Relaxed structures from a DFT study of these cases:
- bis(tert-butylimido)bis(dimethylamido)molybdenum adsorbed on a full inhibitor layer of trimethoxy(propyl)silane (bound by Si(nPr)(OMe)3 → SiC5H13O2* + CH3O*; 1.7 per nm²) on bare TiN(100)
- the reaction [CH3O]* + Mo(NtBu)2(NMe2)2 → NMe2* + [CH3O]Mo(NtBu)2(NMe2) (Mo(NtBu)2(NMe2)2 = bis(tert-butylimido)bis(dimethylamido)molybdenum) at a full inhibitor layer of trimethoxy(propyl)silane (bound by Si(nPr)(OMe)3 → SiC5H13O2* + CH3O*; 1.7 per nm²) on bare TiN(100)
- the reaction Mo(NtBu)2(NMe2)2 → Mo(NtBu)2(NMe2)* + NMe2* (Mo(NtBu)2(NMe2)2 = bis(tert-butylimido)bis(dimethylamido)molybdenum) at a full inhibitor layer of trimethoxy(propyl)silane (bound by Si(nPr)(OMe)3 → SiC5H13O2* + CH3O*; 1.7 per nm²) on bare TiN(100)
- bis(tert-butylimido)bis(dimethylamido)molybdenum adsorbed on a full inhibitor layer of trimethoxy(propyl)silane (bound by Si(nPr)(OMe)3 → SiC5H13O2* + CH3O*; 1.7 per nm²), less one molecule per cell, on bare TiN(100)
- the reaction [CH3O]* + Mo(NtBu)2(NMe2)2 → NMe2* + [CH3O]Mo(NtBu)2(NMe2) (Mo(NtBu)2(NMe2)2 = bis(tert-butylimido)bis(dimethylamido)molybdenum) at a full inhibitor layer of trimethoxy(propyl)silane (bound by Si(nPr)(OMe)3 → SiC5H13O2* + CH3O*; 1.7 per nm²), less one molecule per cell, on bare TiN(100)
- the reaction Mo(NtBu)2(NMe2)2 → Mo(NtBu)2(NMe2)* + NMe2* (Mo(NtBu)2(NMe2)2 = bis(tert-butylimido)bis(dimethylamido)molybdenum) at a full inhibitor layer of trimethoxy(propyl)silane (bound by Si(nPr)(OMe)3 → SiC5H13O2* + CH3O*; 1.7 per nm²), less one molecule per cell, on bare TiN(100)

They can include metastable forms and reference structures, such as a clean host or a free molecule. Learned potentials proposed many of the starting structures, and made any amorphous part.

A slab (C30H78MoN84O9Si3Ti80), relaxed in r2SCAN+rVV10 with the first 80 atoms held:
285
Lattice="13.3585 0 0 0 13.3585 0 0 0 30" pbc="T T F"
N 0 0 6
N 6.679 0 6
Ti 4.676 0.668 6
Ti 11.355 0.668 6
N 2.672 1.336 6
N 9.351 1.336 6
Ti 0.668 2.004 6
Ti 7.347 2.004 6
N 5.343 2.672 6
N 12.023 2.672 6
Ti 3.34 3.34 6
Ti 10.019 3.34 6
N 1.336 4.008 6
N 8.015 4.008 6
Ti 6.011 4.676 6
Ti 12.691 4.676 6
N 4.008 5.343 6
N 10.687 5.343 6
Ti 2.004 6.011 6
Ti 8.683 6.011 6
N 0 6.679 6
N 6.679 6.679 6
Ti 4.676 7.347 6
Ti 11.355 7.347 6
N 2.672 8.015 6
N 9.351 8.015 6
Ti 0.668 8.683 6
Ti 7.347 8.683 6
N 5.343 9.351 6
N 12.023 9.351 6
Ti 3.34 10.019 6
Ti 10.019 10.019 6
N 1.336 10.687 6
N 8.015 10.687 6
Ti 6.011 11.355 6
Ti 12.691 11.355 6
N 4.008 12.023 6
N 10.687 12.023 6
Ti 2.004 12.691 6
Ti 8.683 12.691 6
Ti 0 0 8.112
Ti 6.679 0 8.112
N 4.676 0.668 8.112
N 11.355 0.668 8.112
Ti 2.672 1.336 8.112
Ti 9.351 1.336 8.112
N 0.668 2.004 8.112
N 7.347 2.004 8.112
Ti 5.343 2.672 8.112
Ti 12.023 2.672 8.112
N 3.34 3.34 8.112
N 10.019 3.34 8.112
Ti 1.336 4.008 8.112
Ti 8.015 4.008 8.112
N 6.011 4.676 8.112
N 12.691 4.676 8.112
Ti 4.008 5.343 8.112
Ti 10.687 5.343 8.112
N 2.004 6.011 8.112
N 8.683 6.011 8.112
Ti 0 6.679 8.112
Ti 6.679 6.679 8.112
N 4.676 7.347 8.112
N 11.355 7.347 8.112
Ti 2.672 8.015 8.112
Ti 9.351 8.015 8.112
N 0.668 8.683 8.112
N 7.347 8.683 8.112
Ti 5.343 9.351 8.112
Ti 12.023 9.351 8.112
N 3.34 10.019 8.112
N 10.019 10.019 8.112
Ti 1.336 10.687 8.112
Ti 8.015 10.687 8.112
N 6.011 11.355 8.112
N 12.691 11.355 8.112
Ti 4.008 12.023 8.112
Ti 10.687 12.023 8.112
N 2.004 12.691 8.112
N 8.683 12.691 8.112
Ti 3.348 10.004 10.131
Ti 11.382 0.63 10.195
Ti 4.655 0.684 10.229
N 9.358 1.33 10.226
Ti 0.688 1.964 10.2
Ti 7.332 1.997 10.216
N 5.339 2.671 10.245
N 12.037 2.664 10.228
Ti 3.344 3.329 10.215
Ti 10.018 3.335 10.221
N 1.336 4.005 10.232
N 8 4.002 10.228
Ti 5.972 4.671 10.204
Ti 12.696 4.695 10.215
N 10.691 5.347 10.224
Ti 2.027 6.038 10.236
Ti 8.69 6.004 10.216
N 0.012 6.675 10.226
N 6.671 6.679 10.226
Ti 11.368 7.347 10.219
Ti 4.652 7.355 10.222
N 9.352 8.022 10.237
Ti 7.323 8.694 10.226
N 5.33 9.355 10.249
N 12.029 9.356 10.25
Ti 10.048 10.037 10.205
N 8.021 10.686 10.227
Ti 6.003 11.362 10.236
Ti 12.681 11.367 10.22
N 3.993 12.017 10.249
Ti 1.983 12.717 10.218
Ti 8.705 12.685 10.203
N 6.68 13.357 10.236
N 2.67 1.337 10.264
N 4.003 5.346 10.261
N 2.672 8.033 10.262
Ti 0.664 8.67 10.253
N 1.342 10.69 10.261
N 10.691 12.021 10.263
N 0.003 13.352 10.257
Ti 9.444 1.319 12.196
Ti 12.036 2.691 12.202
Ti 1.358 4.007 12.213
Ti 8.041 4.096 12.202
Ti 10.653 5.242 12.203
Ti 6.663 6.66 12.209
Ti 9.24 8.025 12.214
Ti 1.289 10.708 12.239
Ti 8.039 10.7 12.209
Ti 4.012 12.092 12.228
N 4.672 0.657 12.346
N 11.339 0.684 12.306
N 0.657 2.032 12.297
Ti 5.217 2.718 12.287
N 3.327 3.348 12.321
N 6.031 4.673 12.3
Ti 0.094 6.632 12.265
N 4.68 7.366 12.315
Ti 2.635 7.932 12.329
Ti 5.479 9.344 12.314
Ti 12.04 9.446 12.286
N 10.009 10.003 12.317
N 8.689 12.698 12.309
Ti 6.674 13.24 12.265
N 10.022 3.325 12.394
N 12.686 4.658 12.352
N 2.01 5.999 12.404
N 8.676 6.01 12.393
N 0.66 8.692 12.365
N 7.356 8.682 12.406
N 12.707 11.347 12.382
N 6.016 11.351 12.387
N 1.997 12.687 12.358
Ti 13.323 0.02 12.538
Ti 2.64 1.309 12.532
Ti 4.018 5.375 12.493
Ti 10.664 12.011 12.527
N 7.393 2.026 12.619
N 11.299 7.302 12.615
N 3.308 10.114 12.871
Si 7.121 1.865 14.29
Si 11.623 7.352 14.284
O 2.633 1.473 14.382
O 4.258 5.412 14.364
O 10.496 11.925 14.4
O 6.838 0.224 14.473
N 13.104 0.254 14.47
H 12.106 2.126 14.545
O 5.681 2.636 14.53
O 13.14 6.685 14.491
O 11.782 8.986 14.516
O 5.197 9.371 14.531
Si 3.555 9.727 14.509
H 5.759 6.804 14.631
O 2.697 8.314 14.631
H 0.952 2.586 14.801
H 2.505 3.468 14.901
H 8.569 7.295 14.895
H 9.419 10.254 14.941
H 8.491 11.782 14.88
H 0.786 11.87 14.949
H 9.397 2.464 14.954
H 6.199 5.115 14.999
H 1.061 5.173 15.015
C 5.379 5.848 15.047
H 4.855 0.034 15.069
C 12.232 1.191 15.12
C 2.007 2.503 15.09
H 12.701 4.725 15.089
C 9.472 11.34 15.13
H 5.872 11.928 15.124
H 7.095 9.154 15.242
H 11.225 0.767 15.273
C 0.065 5.519 15.287
H 10.312 5.52 15.252
C 5.844 12.998 15.318
H 0.181 9.523 15.447
H 2.816 11.84 15.386
C 0.389 12.767 15.433
C 8.428 2.463 15.472
H 2.751 6.445 15.493
C 10.5 6.567 15.539
C 6.083 9.249 15.636
C 12.463 9.583 15.619
H 8.215 3.525 15.669
H 12.146 10.621 15.667
C 5.05 2.801 15.819
H 4.437 3.696 15.79
C 9.172 7.27 15.814
C 2.597 7.476 15.798
C 3.24 10.959 15.882
H 1.23 13.279 15.93
H 4.42 1.942 16.026
H 12.631 1.505 16.097
H 5.146 6.023 16.109
H 9.36 8.313 16.092
H 2.052 2.335 16.174
H 1.612 7.607 16.247
H 5.84 8.363 16.225
H 4.215 11.298 16.245
H 9.628 11.482 16.211
H 13.049 12.437 16.217
H 0.073 5.776 16.346
H 6.026 10.128 16.284
H 6.07 13.194 16.37
H 11.074 6.499 16.475
H 3.364 7.734 16.53
H 8.863 0.674 16.589
H 5.817 2.908 16.591
H 8.155 5.543 16.634
H 12.212 9.065 16.551
C 8.574 1.708 16.801
C 8.386 6.573 16.915
H 1.606 9.878 16.854
H 7.442 7.075 17.131
C 2.393 10.589 17.116
H 10.576 2.427 17.208
H 3.217 0.554 17.335
H 7.612 1.66 17.323
H 1.881 11.488 17.47
C 9.606 2.366 17.709
H 8.963 6.538 17.843
H 9.3 3.384 17.967
H 6.17 4.804 17.962
H 11.967 4.924 18.027
H 3.774 9.122 17.958
H 13.076 7.15 18.203
H 0.895 0.523 18.345
C 3.644 0.617 18.34
H 4.579 1.18 18.286
H 5.444 7.235 18.292
C 3.228 10.02 18.254
H 9.741 1.81 18.638
H 12.848 3.497 18.609
Mo 2.346 4.397 18.626
H 3.969 10.748 18.594
N 0.575 5.289 18.714
H 3.863 12.962 18.688
N 2.416 2.651 18.835
C 12.682 4.561 18.783
H 1.335 7.229 18.939
C 6.107 4.649 19.041
N 3.775 5.343 19.05
C 0.381 6.701 18.964
H 2.606 9.753 19.111
H 5.813 3.612 19.22
C 1.347 0.542 19.339
C 2.673 1.315 19.298
C 5.449 7.05 19.37
H 7.094 4.821 19.48
C 5.06 5.592 19.645
H 1.502 12.871 19.675
H 12.202 4.682 19.765
H 6.446 7.278 19.759
H 4.727 7.724 19.833
H 13.269 6.877 19.942
H 0.651 1.031 20.024
C 3.288 1.372 20.7
H 4.241 1.905 20.666
H 3.46 0.366 21.092
C 4.963 5.361 21.156
H 2.624 1.909 21.378
H 4.676 4.327 21.355
H 5.918 5.568 21.645
H 4.199 6.011 21.585

A slab (C18H48N80O9Si3Ti80), relaxed in r2SCAN+rVV10 with the first 80 atoms held:
238
Lattice="13.3585 0 0 0 13.3585 0 0 0 25" pbc="T T F"
N 0 0 6
N 6.679 0 6
Ti 4.676 0.668 6
Ti 11.355 0.668 6
N 2.672 1.336 6
N 9.351 1.336 6
Ti 0.668 2.004 6
Ti 7.347 2.004 6
N 5.343 2.672 6
N 12.023 2.672 6
Ti 3.34 3.34 6
Ti 10.019 3.34 6
N 1.336 4.008 6
N 8.015 4.008 6
Ti 6.011 4.676 6
Ti 12.691 4.676 6
N 4.008 5.343 6
N 10.687 5.343 6
Ti 2.004 6.011 6
Ti 8.683 6.011 6
N 0 6.679 6
N 6.679 6.679 6
Ti 4.676 7.347 6
Ti 11.355 7.347 6
N 2.672 8.015 6
N 9.351 8.015 6
Ti 0.668 8.683 6
Ti 7.347 8.683 6
N 5.343 9.351 6
N 12.023 9.351 6
Ti 3.34 10.019 6
Ti 10.019 10.019 6
N 1.336 10.687 6
N 8.015 10.687 6
Ti 6.011 11.355 6
Ti 12.691 11.355 6
N 4.008 12.023 6
N 10.687 12.023 6
Ti 2.004 12.691 6
Ti 8.683 12.691 6
Ti 0 0 8.112
Ti 6.679 0 8.112
N 4.676 0.668 8.112
N 11.355 0.668 8.112
Ti 2.672 1.336 8.112
Ti 9.351 1.336 8.112
N 0.668 2.004 8.112
N 7.347 2.004 8.112
Ti 5.343 2.672 8.112
Ti 12.023 2.672 8.112
N 3.34 3.34 8.112
N 10.019 3.34 8.112
Ti 1.336 4.008 8.112
Ti 8.015 4.008 8.112
N 6.011 4.676 8.112
N 12.691 4.676 8.112
Ti 4.008 5.343 8.112
Ti 10.687 5.343 8.112
N 2.004 6.011 8.112
N 8.683 6.011 8.112
Ti 0 6.679 8.112
Ti 6.679 6.679 8.112
N 4.676 7.347 8.112
N 11.355 7.347 8.112
Ti 2.672 8.015 8.112
Ti 9.351 8.015 8.112
N 0.668 8.683 8.112
N 7.347 8.683 8.112
Ti 5.343 9.351 8.112
Ti 12.023 9.351 8.112
N 3.34 10.019 8.112
N 10.019 10.019 8.112
Ti 1.336 10.687 8.112
Ti 8.015 10.687 8.112
N 6.011 11.355 8.112
N 12.691 11.355 8.112
Ti 4.008 12.023 8.112
Ti 10.687 12.023 8.112
N 2.004 12.691 8.112
N 8.683 12.691 8.112
N 6.683 0.001 10.236
Ti 11.348 0.642 10.199
Ti 4.657 0.695 10.229
N 9.35 1.335 10.229
Ti 0.7 1.994 10.199
Ti 7.339 1.996 10.21
N 5.344 2.674 10.247
N 12.038 2.664 10.235
Ti 3.346 3.328 10.223
Ti 10.019 3.336 10.224
N 1.337 4.009 10.232
N 8.001 4.002 10.234
Ti 5.972 4.67 10.212
Ti 12.691 4.695 10.218
N 10.69 5.349 10.232
Ti 2.024 6.023 10.24
Ti 8.69 6.005 10.221
N 0.006 6.673 10.229
N 6.673 6.677 10.228
Ti 4.656 7.35 10.22
Ti 11.364 7.352 10.19
N 2.669 8.02 10.247
N 9.354 8.021 10.241
Ti 0.658 8.665 10.247
Ti 7.332 8.69 10.228
N 12.021 9.345 10.242
N 5.337 9.353 10.242
Ti 3.344 10.002 10.179
Ti 10.044 10.037 10.209
N 1.335 10.689 10.237
N 8.022 10.687 10.229
Ti 12.665 11.343 10.226
Ti 6.008 11.366 10.231
N 4.005 12.021 10.229
Ti 2.018 12.713 10.204
Ti 8.71 12.687 10.207
N 0.002 13.355 10.231
N 2.67 1.341 10.265
N 4.003 5.342 10.266
N 10.69 12.024 10.26
Ti 9.458 1.315 12.21
Ti 12.046 2.683 12.208
Ti 1.355 4.002 12.216
Ti 8.039 4.098 12.209
Ti 10.657 5.247 12.213
Ti 6.661 6.663 12.21
Ti 9.24 8.024 12.221
Ti 1.27 10.71 12.203
Ti 8.044 10.701 12.211
Ti 4.013 12.116 12.2
Ti 13.346 13.352 12.216
N 0.654 2.004 12.347
Ti 5.213 2.712 12.286
N 3.321 3.338 12.35
N 6.026 4.674 12.318
Ti 0.089 6.632 12.267
N 4.679 7.368 12.322
Ti 2.63 7.916 12.292
Ti 5.475 9.35 12.285
Ti 12.039 9.464 12.284
N 10.009 10.007 12.332
N 1.998 12.681 12.335
N 8.69 12.699 12.325
Ti 6.676 13.236 12.261
N 4.675 0.668 12.354
N 11.37 0.684 12.354
N 10.025 3.328 12.399
N 12.686 4.658 12.371
N 2.001 5.993 12.408
N 8.676 6.008 12.402
N 0.655 8.691 12.358
N 7.356 8.684 12.416
N 6.015 11.355 12.376
N 12.705 11.366 12.393
Ti 2.624 1.307 12.533
Ti 4.014 5.376 12.484
Ti 10.676 12.022 12.526
N 7.394 2.024 12.64
N 11.292 7.309 12.676
N 3.319 10.074 12.69
Si 7.12 1.834 14.299
Si 11.646 7.42 14.327
O 2.594 1.33 14.429
O 4.205 5.442 14.401
Si 3.455 9.824 14.36
O 10.578 11.988 14.415
O 6.799 0.197 14.487
O 13.158 6.728 14.547
O 11.853 9.058 14.526
O 5.688 2.62 14.565
H 5.7 6.848 14.639
O 2.692 8.371 14.592
O 5.095 9.579 14.551
H 8.608 7.334 14.852
H 1.725 11.347 14.913
H 9.431 2.123 14.991
H 12.773 4.738 15.048
H 6.175 5.162 14.964
C 5.343 5.881 15.048
H 9.451 10.347 14.955
H 8.607 11.917 15.033
H 4.804 0.162 15.063
H 0.746 1.981 15.092
H 2.033 3.21 15.072
H 1.105 5.274 15.133
H 5.686 11.973 15.114
H 6.927 8.952 15.164
C 9.579 11.418 15.19
C 1.825 2.139 15.251
C 0.073 5.563 15.33
H 0.347 9.469 15.333
H 3.218 12.102 15.266
C 5.755 13.041 15.314
H 10.383 5.618 15.375
H 12.474 10.774 15.421
C 2.684 11.157 15.421
C 8.469 2.333 15.482
C 12.653 9.702 15.514
H 8.449 3.428 15.592
H 4.273 3.626 15.626
H 2.871 6.602 15.6
C 10.521 6.683 15.617
C 5.999 9.309 15.611
C 5.017 2.855 15.808
C 9.155 7.343 15.805
C 2.607 7.637 15.815
H 5.158 6.045 16.124
H 9.291 8.396 16.075
H 4.528 1.944 16.153
H 1.589 7.705 16.203
H 6.21 10.213 16.187
H 2.041 1.94 16.312
H 5.601 8.54 16.277
H 9.823 11.494 16.262
H 13.316 5.788 16.393
H 5.996 13.207 16.369
H 12.367 9.365 16.516
H 5.737 3.204 16.554
H 8.121 5.601 16.573
H 11.061 6.689 16.575
H 3.299 8.042 16.56
H 8.49 0.564 16.704
C 8.46 1.648 16.853
C 8.318 6.636 16.864
C 2.404 10.963 16.916
H 7.354 7.125 17.015
H 1.825 10.048 17.077
H 10.584 1.851 17.207
H 1.766 11.785 17.254
H 7.525 1.862 17.382
H 4.277 10.057 17.555
H 4.268 11.818 17.616
C 9.642 2.077 17.714
H 8.84 6.618 17.824
C 3.657 10.927 17.78
H 9.615 3.153 17.903
H 9.647 1.564 18.678
H 3.405 10.885 18.84

A slab (C30H78MoN84O9Si3Ti80, net moment 0.7 μB), relaxed in r2SCAN+rVV10 with the first 80 atoms held:
285
Lattice="13.3585 0 0 0 13.3585 0 0 0 30" pbc="T T F"
N 0 0 6
N 6.679 0 6
Ti 4.676 0.668 6
Ti 11.355 0.668 6
N 2.672 1.336 6
N 9.351 1.336 6
Ti 0.668 2.004 6
Ti 7.347 2.004 6
N 5.343 2.672 6
N 12.023 2.672 6
Ti 3.34 3.34 6
Ti 10.019 3.34 6
N 1.336 4.008 6
N 8.015 4.008 6
Ti 6.011 4.676 6
Ti 12.691 4.676 6
N 4.008 5.343 6
N 10.687 5.343 6
Ti 2.004 6.011 6
Ti 8.683 6.011 6
N 0 6.679 6
N 6.679 6.679 6
Ti 4.676 7.347 6
Ti 11.355 7.347 6
N 2.672 8.015 6
N 9.351 8.015 6
Ti 0.668 8.683 6
Ti 7.347 8.683 6
N 5.343 9.351 6
N 12.023 9.351 6
Ti 3.34 10.019 6
Ti 10.019 10.019 6
N 1.336 10.687 6
N 8.015 10.687 6
Ti 6.011 11.355 6
Ti 12.691 11.355 6
N 4.008 12.023 6
N 10.687 12.023 6
Ti 2.004 12.691 6
Ti 8.683 12.691 6
Ti 0 0 8.112
Ti 6.679 0 8.112
N 4.676 0.668 8.112
N 11.355 0.668 8.112
Ti 2.672 1.336 8.112
Ti 9.351 1.336 8.112
N 0.668 2.004 8.112
N 7.347 2.004 8.112
Ti 5.343 2.672 8.112
Ti 12.023 2.672 8.112
N 3.34 3.34 8.112
N 10.019 3.34 8.112
Ti 1.336 4.008 8.112
Ti 8.015 4.008 8.112
N 6.011 4.676 8.112
N 12.691 4.676 8.112
Ti 4.008 5.343 8.112
Ti 10.687 5.343 8.112
N 2.004 6.011 8.112
N 8.683 6.011 8.112
Ti 0 6.679 8.112
Ti 6.679 6.679 8.112
N 4.676 7.347 8.112
N 11.355 7.347 8.112
Ti 2.672 8.015 8.112
Ti 9.351 8.015 8.112
N 0.668 8.683 8.112
N 7.347 8.683 8.112
Ti 5.343 9.351 8.112
Ti 12.023 9.351 8.112
N 3.34 10.019 8.112
N 10.019 10.019 8.112
Ti 1.336 10.687 8.112
Ti 8.015 10.687 8.112
N 6.011 11.355 8.112
N 12.691 11.355 8.112
Ti 4.008 12.023 8.112
Ti 10.687 12.023 8.112
N 2.004 12.691 8.112
N 8.683 12.691 8.112
Ti 3.348 10.004 10.129
Ti 11.382 0.63 10.196
Ti 4.655 0.684 10.23
N 9.358 1.33 10.226
Ti 0.688 1.964 10.201
Ti 7.332 1.997 10.216
N 5.339 2.671 10.244
N 12.037 2.664 10.228
Ti 3.344 3.329 10.216
Ti 10.018 3.335 10.221
N 1.336 4.005 10.231
N 7.999 4.002 10.228
Ti 5.972 4.671 10.205
Ti 12.696 4.695 10.215
N 10.691 5.347 10.224
Ti 2.027 6.038 10.237
Ti 8.689 6.004 10.216
N 0.012 6.676 10.225
N 6.671 6.679 10.226
Ti 11.368 7.348 10.219
Ti 4.652 7.355 10.223
N 9.351 8.022 10.237
Ti 7.323 8.694 10.226
N 5.33 9.355 10.249
N 12.029 9.357 10.249
Ti 10.047 10.037 10.205
N 8.021 10.686 10.227
Ti 6.003 11.362 10.237
Ti 12.681 11.367 10.221
N 3.993 12.017 10.249
Ti 1.984 12.717 10.218
Ti 8.705 12.685 10.203
N 6.68 13.356 10.236
N 2.67 1.337 10.265
N 4.003 5.346 10.262
N 2.672 8.033 10.26
Ti 0.664 8.671 10.254
N 1.343 10.69 10.261
N 10.691 12.021 10.263
N 0.004 13.352 10.258
Ti 9.445 1.318 12.195
Ti 12.036 2.691 12.201
Ti 1.358 4.007 12.211
Ti 8.041 4.097 12.202
Ti 10.652 5.241 12.203
Ti 6.662 6.661 12.208
Ti 9.239 8.026 12.213
Ti 1.289 10.709 12.239
Ti 8.039 10.7 12.209
Ti 4.013 12.093 12.229
N 4.673 0.658 12.348
N 11.34 0.684 12.308
N 0.658 2.032 12.298
Ti 5.217 2.719 12.284
N 3.327 3.349 12.322
N 6.03 4.673 12.303
Ti 0.095 6.633 12.262
N 4.679 7.367 12.317
Ti 2.634 7.932 12.325
Ti 5.479 9.343 12.312
Ti 12.04 9.447 12.284
N 10.009 10.002 12.318
N 8.689 12.698 12.31
Ti 6.674 13.239 12.263
N 10.022 3.325 12.395
N 12.686 4.658 12.354
N 2.01 5.999 12.406
N 8.676 6.01 12.394
N 0.66 8.692 12.367
N 7.356 8.682 12.406
N 12.707 11.348 12.382
N 6.015 11.351 12.388
N 1.998 12.688 12.361
Ti 13.324 0.02 12.534
Ti 2.64 1.309 12.526
Ti 4.018 5.376 12.487
Ti 10.664 12.01 12.524
N 7.393 2.026 12.621
N 11.298 7.302 12.617
N 3.307 10.116 12.876
Si 7.124 1.863 14.289
Si 11.62 7.352 14.283
O 2.64 1.472 14.389
O 4.252 5.408 14.373
O 10.499 11.924 14.402
O 6.843 0.224 14.478
N 13.107 0.254 14.473
H 12.101 2.122 14.546
O 5.684 2.633 14.537
O 13.138 6.685 14.5
O 11.781 8.984 14.522
O 5.196 9.368 14.535
Si 3.556 9.729 14.51
H 5.755 6.803 14.624
O 2.693 8.318 14.639
H 0.95 2.579 14.787
H 2.499 3.467 14.901
H 8.568 7.295 14.894
H 9.431 10.245 14.935
H 8.493 11.767 14.879
H 9.399 2.466 14.955
H 6.2 5.116 14.992
H 1.047 5.16 15.005
C 5.378 5.848 15.043
H 0.793 11.874 14.953
H 4.857 0.037 15.066
C 12.231 1.188 15.122
C 2.003 2.5 15.086
H 12.686 4.723 15.078
C 9.477 11.33 15.128
H 5.871 11.928 15.12
H 7.096 9.158 15.239
H 11.225 0.761 15.275
C 0.055 5.512 15.283
H 10.31 5.52 15.256
C 5.846 12.998 15.317
H 0.189 9.521 15.433
H 2.82 11.841 15.394
C 0.39 12.768 15.437
C 8.43 2.465 15.473
H 2.741 6.446 15.483
C 10.497 6.567 15.541
C 6.085 9.249 15.637
C 12.472 9.579 15.616
H 8.216 3.527 15.667
H 12.155 10.617 15.67
C 5.053 2.798 15.821
H 4.442 3.694 15.787
C 9.168 7.27 15.814
C 2.594 7.476 15.798
C 3.244 10.959 15.889
H 1.228 13.281 15.94
H 4.42 1.941 16.028
H 12.629 1.504 16.1
H 5.156 6.028 16.108
H 9.354 8.313 16.092
H 2.035 2.329 16.171
H 5.849 8.362 16.227
H 9.631 11.469 16.21
H 13.047 12.433 16.218
H 0.063 5.758 16.344
H 1.611 7.611 16.254
H 6.03 10.129 16.284
H 4.219 11.297 16.251
H 6.068 13.188 16.371
H 11.07 6.503 16.478
H 3.366 7.724 16.529
H 8.862 0.676 16.591
H 5.818 2.905 16.595
H 8.147 5.543 16.629
H 12.233 9.06 16.551
C 8.576 1.712 16.802
C 8.379 6.573 16.913
H 1.605 9.883 16.856
H 7.435 7.076 17.126
C 2.396 10.588 17.121
H 10.581 2.42 17.206
H 7.614 1.666 17.325
H 3.222 0.548 17.359
H 1.888 11.488 17.48
C 9.611 2.367 17.708
H 8.954 6.535 17.842
H 9.311 3.388 17.962
H 6.178 4.795 17.987
H 12.001 4.89 18.032
H 3.763 9.105 17.956
H 13.092 7.111 18.223
H 4.593 1.157 18.306
H 5.454 7.224 18.324
C 3.229 10.008 18.257
H 0.908 0.516 18.381
C 3.656 0.6 18.361
H 9.743 1.813 18.639
H 12.878 3.461 18.613
Mo 2.368 4.375 18.649
H 3.979 10.727 18.596
N 0.599 5.257 18.738
H 3.87 12.942 18.7
C 12.707 4.523 18.793
N 2.445 2.635 18.879
C 0.399 6.67 18.984
H 1.351 7.202 18.957
C 6.119 4.637 19.066
N 3.789 5.327 19.081
H 2.606 9.746 19.115
H 5.826 3.6 19.244
C 2.694 1.293 19.332
C 1.363 0.53 19.374
C 5.46 7.038 19.4
H 7.107 4.809 19.501
C 5.075 5.58 19.675
H 1.514 12.857 19.705
H 12.22 4.637 19.771
H 6.456 7.265 19.789
H 4.738 7.712 19.865
H 13.286 6.845 19.962
H 0.673 1.02 20.063
C 3.317 1.341 20.73
H 4.272 1.868 20.695
H 3.485 0.332 21.114
C 4.978 5.345 21.186
H 2.658 1.875 21.416
H 4.694 4.31 21.384
H 4.216 5.995 21.619
H 5.935 5.552 21.672
